Relaxed structures from a DFT study of these cases:
- solid Ta(acac)(OMe)4; molecular crystal, 8 formula units per primitive cell
- gaseous Ta(acac)(OMe)4; 8 formula units per primitive cell

They can include metastable forms, forms that only their symmetry keeps from distorting, and reference structures, such as a clean host or a free molecule. Many lattices were held, and may come from another functional.

The crystal (TaC9H19O6), relaxed in rev-vdW-DF2 with the lattice free:
{"group": "Pbca", "cell": {"a": 7.315, "b": 14.218, "c": 23.978}, "sites": [["C", "8c", 0.0057, 0.1754, 0.3905], ["C", "8c", 0.0253, 0.1764, 0.1741], ["C", "8c", 0.0565, 0.7136, 0.4661], ["C", "8c", 0.0848, 0.6122, 0.2894], ["C", "8c", 0.1247, 0.0667, 0.8872], ["C", "8c", 0.1843, 0.7067, 0.124], ["C", "8c", 0.1992, 0.149, 0.1555], ["C", "8c", 0.2231, 0.0087, 0.5191], ["C", "8c", 0.2457, 0.1294, 0.7318], ["H", "8c", 0.0066, 0.5502, 0.276], ["H", "8c", 0.027, 0.1822, 0.4358], ["H", "8c", 0.0323, 0.1026, 0.3778], ["H", "8c", 0.0376, 0.091, 0.8526], ["H", "8c", 0.0753, 0.5033, 0.4004], ["H", "8c", 0.0837, 0.1899, 0.0236], ["H", "8c", 0.1055, 0.2227, 0.3702], ["H", "8c", 0.1103, 0.1165, 0.9223], ["H", "8c", 0.113, 0.6656, 0.4342], ["H", "8c", 0.1278, 0.5206, 0.5177], ["H", "8c", 0.1289, 0.6647, 0.7166], ["H", "8c", 0.1323, 0.6513, 0.2525], ["H", "8c", 0.1413, 0.7084, 0.5041], ["H", "8c", 0.1571, 0.0535, 0.4873], ["H", "8c", 0.1602, 0.1829, 0.7528], ["H", "8c", 0.1947, 0.5655, 0.0089], ["H", "8c", 0.208, 0.5881, 0.3119], ["H", "8c", 0.2149, 0.5759, 0.7628], ["H", "8c", 0.2477, 0.079, 0.1667], ["O", "8c", 0.05, 0.7435, 0.8376], ["O", "8c", 0.0548, 0.6929, 0.9466], ["O", "8c", 0.1506, 0.0874, 0.6871], ["O", "8c", 0.1559, 0.0299, 0.5727], ["O", "8c", 0.1908, 0.5608, 0.87], ["O", "8c", 0.2286, 0.7101, 0.6068], ["Ta", "8c", 0.0382, 0.123, 0.6171]]}

A free molecule (9 C, 19 H, 6 O and 1 Ta atoms), relaxed in rev-vdW-DF2:
35
pbc="F F F"
H -2.976 -1.327 -0.731
H 3.126 3.379 -1.46
H 1.555 2.947 -2.208
H 1.611 3.486 -0.496
H 2.05 -2.916 -2.165
H 0.57 -1.962 -2.5
H 0.666 -2.987 -1.029
H -0.993 2.847 2.048
H -1.482 1.125 1.974
H -1.577 2.148 0.505
H 3.441 0.001 3.388
H 1.918 -0.945 3.377
H 1.857 0.848 3.29
H -2.357 1.544 -2.568
H -3.218 -0.026 -2.671
H -1.668 0.236 -3.537
H -1.336 -3.328 1.578
H -2.968 -2.704 1.171
H -2.026 -2.008 2.53
O -0.267 0.513 -1.309
O -0.12 -1.062 0.952
O 2.327 1.577 -0.866
O 1.796 -1.251 -0.989
O 0.336 1.6 1.093
O 2.485 -0.12 1.569
C -1.974 -0.95 -0.533
C -1.435 -0.01 -1.427
C -1.303 -1.426 0.604
C 2.145 2.913 -1.275
C 1.244 -2.324 -1.7
C -0.986 1.942 1.417
C 2.421 -0.049 2.974
C -2.232 0.451 -2.617
C -1.964 -2.426 1.513
Ta 1.334 0.265 0.098

A free molecule (9 C, 19 H, 6 O and 1 Ta atoms), relaxed in rev-vdW-DF2:
35
pbc="F F F"
H -0.201 2.08 2.571
H -3.114 -2.323 -0.951
H -2.865 -1.322 -2.422
H -2.757 -3.115 -2.521
H 1.955 -2.83 1.846
H 0.544 -1.808 2.264
H 2.103 -1.044 1.815
H -0.616 2.548 -1.349
H -2.179 1.83 -0.843
H -1.899 2.249 -2.563
H 3.358 -0.197 -2.165
H 3.211 -1.585 -3.291
H 3.173 -1.861 -1.514
H -2.349 -0.615 2.988
H -3.247 0.54 1.995
H -2.215 1.14 3.334
H 2.097 3.221 0.233
H 2.994 2.077 1.24
H 1.798 3.175 2.002
O -1.196 -0.42 0.616
O 1.161 0.781 -0.17
O -1.161 -2.181 -1.617
O 1.044 -1.903 0.254
O -0.915 0.571 -1.901
O 1.471 -1.024 -2.346
C -0.135 1.396 1.726
C -1.156 0.445 1.567
C 0.966 1.52 0.863
C -2.542 -2.236 -1.892
C 1.426 -1.893 1.602
C -1.423 1.854 -1.65
C 2.872 -1.176 -2.327
C -2.302 0.389 2.54
C 2.016 2.567 1.116
Ta 0.082 -0.85 -1.051
